Relaxed structures from a DFT study of interstitial H in BN (F-43m)

They can include metastable forms, forms that only their symmetry keeps from distorting, and reference structures, such as a clean host or a free molecule. Many lattices were held, and may come from another functional. Learned potentials proposed many of the starting structures, and made any amorphous part.

A supercell with the defect (108 B, 1 H and 108 N atoms, charge +1), relaxed in r2SCAN:
217
Lattice="0 10.8294 0 -10.8294 0 0 0 0 10.8294" pbc="T T T"
B -7.221 0 0
B -3.61 -0.001 0
B -0.002 0.003 -0.001
B -9.024 1.805 0
B -5.412 1.8 0.003
B -1.804 1.805 0
B -10.827 3.61 -0.001
B -7.214 3.599 0.01
B -3.604 3.604 0.005
B -9.022 5.415 0.004
B -5.401 5.403 0.017
B -1.799 5.413 0.002
B -7.215 7.217 0.011
B -3.599 7.215 0.01
B 0.001 7.222 0
B -9.027 9.029 0.004
B -5.414 9.024 0.004
B -1.805 9.026 0
N -9.927 0.904 0.9
N -6.317 0.899 0.903
N -2.708 0.902 0.902
N -8.12 2.706 0.904
N -4.511 2.704 0.905
N -0.901 2.708 0.901
N -9.924 4.514 0.9
N -6.314 4.508 0.909
N -2.704 4.511 0.905
N -8.119 6.317 0.903
N -4.507 6.314 0.909
N -0.899 6.317 0.9
N -9.926 8.123 0.9
N -6.316 8.12 0.904
N -2.707 8.121 0.903
N -8.122 9.927 0.901
N -4.514 9.925 0.902
N -0.904 9.928 0.899
B -9.026 0.004 1.801
B -5.415 -0.001 1.805
B -1.807 0.002 1.803
B -7.219 1.804 1.805
B -3.609 1.804 1.806
B -0.001 1.807 1.802
B -9.024 3.61 1.804
B -5.412 3.606 1.81
B -1.804 3.609 1.805
B -7.218 5.413 1.808
B -3.606 5.412 1.809
B 0 5.414 1.802
B -9.026 7.22 1.804
B -5.412 7.218 1.808
B -1.807 7.22 1.801
B -7.22 9.026 1.805
B -3.611 9.025 1.804
B -0.005 9.028 1.799
N -8.123 0.905 2.705
N -4.514 0.902 2.708
N -0.905 0.905 2.704
N -9.927 2.71 2.705
N -6.317 2.707 2.711
N -2.708 2.708 2.708
N -8.122 4.513 2.709
N -4.512 4.512 2.712
N -0.902 4.513 2.706
N -9.929 6.318 2.703
N -6.318 6.318 2.711
N -2.707 6.316 2.708
N -8.124 8.124 2.706
N -4.514 8.121 2.71
N -0.913 8.124 2.696
N -9.931 9.932 2.7
N -6.319 9.925 2.709
N -2.711 9.928 2.705
B -7.221 0.006 3.604
B -3.611 0.002 3.607
B -0.005 0.006 3.603
B -9.026 1.808 3.605
B -5.415 1.804 3.61
B -1.807 1.807 3.607
B -7.221 3.609 3.61
B -3.61 3.609 3.61
B -0.002 3.61 3.606
B -9.029 5.412 3.604
B -5.414 5.415 3.611
B -1.806 5.413 3.608
B -7.222 7.221 3.607
B -3.608 7.22 3.608
B -0.021 7.222 3.588
B -9.035 9.033 3.592
B -5.413 9.026 3.609
B -1.811 9.028 3.603
N -9.931 0.91 4.506
N -6.319 0.901 4.513
N -2.711 0.905 4.511
N -8.122 2.708 4.512
N -4.514 2.708 4.514
N -0.904 2.71 4.51
N -9.927 4.513 4.511
N -6.32 4.518 4.519
N -2.708 4.512 4.513
N -8.128 6.327 4.515
N -4.513 6.318 4.517
N -0.906 6.317 4.508
N -9.965 8.131 4.475
N -6.322 8.118 4.522
N -2.708 8.123 4.511
N -8.129 9.936 4.503
N -4.514 9.926 4.513
N -0.913 9.934 4.505
B -9.095 7.232 5.341
B -9.035 0.017 5.406
B -5.413 0.001 5.412
B -1.811 0.007 5.411
B -7.22 1.804 5.413
B -3.611 1.805 5.414
B -0.005 1.81 5.411
B -9.027 3.606 5.41
B -5.414 3.605 5.415
B -1.805 3.609 5.413
B -7.23 5.407 5.415
B -3.603 5.413 5.414
B -0.005 5.411 5.409
B -5.397 7.227 5.414
B -1.806 7.22 5.411
B -7.213 9.047 5.392
B -3.604 9.028 5.411
B -0.025 9.038 5.401
N -8.274 8.236 6.203
N -8.124 0.903 6.315
N -4.514 0.9 6.318
N -0.913 0.913 6.315
N -9.926 2.709 6.316
N -6.316 2.706 6.319
N -2.707 2.707 6.318
N -8.118 4.511 6.318
N -4.501 4.501 6.321
N -0.901 4.513 6.316
N -9.926 6.326 6.31
N -6.289 6.3 6.335
N -2.704 6.316 6.318
N -4.506 8.12 6.319
N -0.906 8.125 6.313
N -6.322 9.917 6.32
N -2.708 9.928 6.316
N -9.965 9.964 6.308
H -8.115 7.538 6.909
B -7.222 0.002 7.218
B -3.608 0.001 7.219
B -0.021 0.021 7.217
B -9.026 1.806 7.219
B -5.412 1.801 7.22
B -1.807 1.808 7.219
B -7.215 3.599 7.221
B -3.599 3.599 7.223
B 0.001 3.61 7.217
B -9.021 5.4 7.205
B -5.364 5.367 7.24
B -1.801 5.413 7.22
B -3.596 7.217 7.222
B -0.006 7.223 7.216
B -5.397 9.024 7.211
B -1.806 9.028 7.219
B -9.096 9.098 7.207
B -6.941 6.995 7.443
N -9.93 0.906 8.121
N -6.318 0.899 8.121
N -2.707 0.901 8.122
N -8.119 2.706 8.122
N -4.507 2.7 8.125
N -0.899 2.709 8.122
N -9.918 4.518 8.118
N -6.302 4.495 8.133
N -2.7 4.508 8.125
N -8.087 6.302 8.137
N -4.492 6.304 8.135
N -0.899 6.319 8.12
N -9.926 8.129 8.113
N -6.289 8.103 8.139
N -2.704 8.121 8.123
N -8.129 9.924 8.112
N -4.513 9.921 8.121
N -0.906 9.93 8.122
B -9.029 0.005 9.026
B -1.806 0.002 9.026
B -7.218 1.801 9.026
B -3.606 1.8 9.027
B 0 1.807 9.025
B -9.022 3.606 9.024
B -5.401 3.592 9.036
B -1.799 3.607 9.026
B -10.826 5.417 9.022
B -3.591 5.403 9.036
B -9.021 7.234 9.038
B -1.801 7.219 9.026
B -7.23 9.023 9.032
B -3.603 9.025 9.026
B -0.005 9.03 9.028
B -5.414 10.828 9.024
B -7.189 5.369 9.07
B -5.364 7.199 9.071
N -8.122 0.901 9.925
N -4.512 0.898 9.927
N -0.902 0.903 9.926
N -9.924 2.709 9.925
N -6.314 2.7 9.931
N -2.704 2.705 9.928
N -8.116 4.504 9.934
N -4.504 4.505 9.934
N -0.896 4.513 9.925
N -9.918 6.321 9.92
N -6.302 6.305 9.943
N -2.7 6.314 9.931
N -8.118 8.121 9.928
N -4.501 8.118 9.937
N -0.901 8.123 9.926
N -9.927 9.928 9.926
N -6.32 9.92 9.921
N -2.708 9.926 9.927
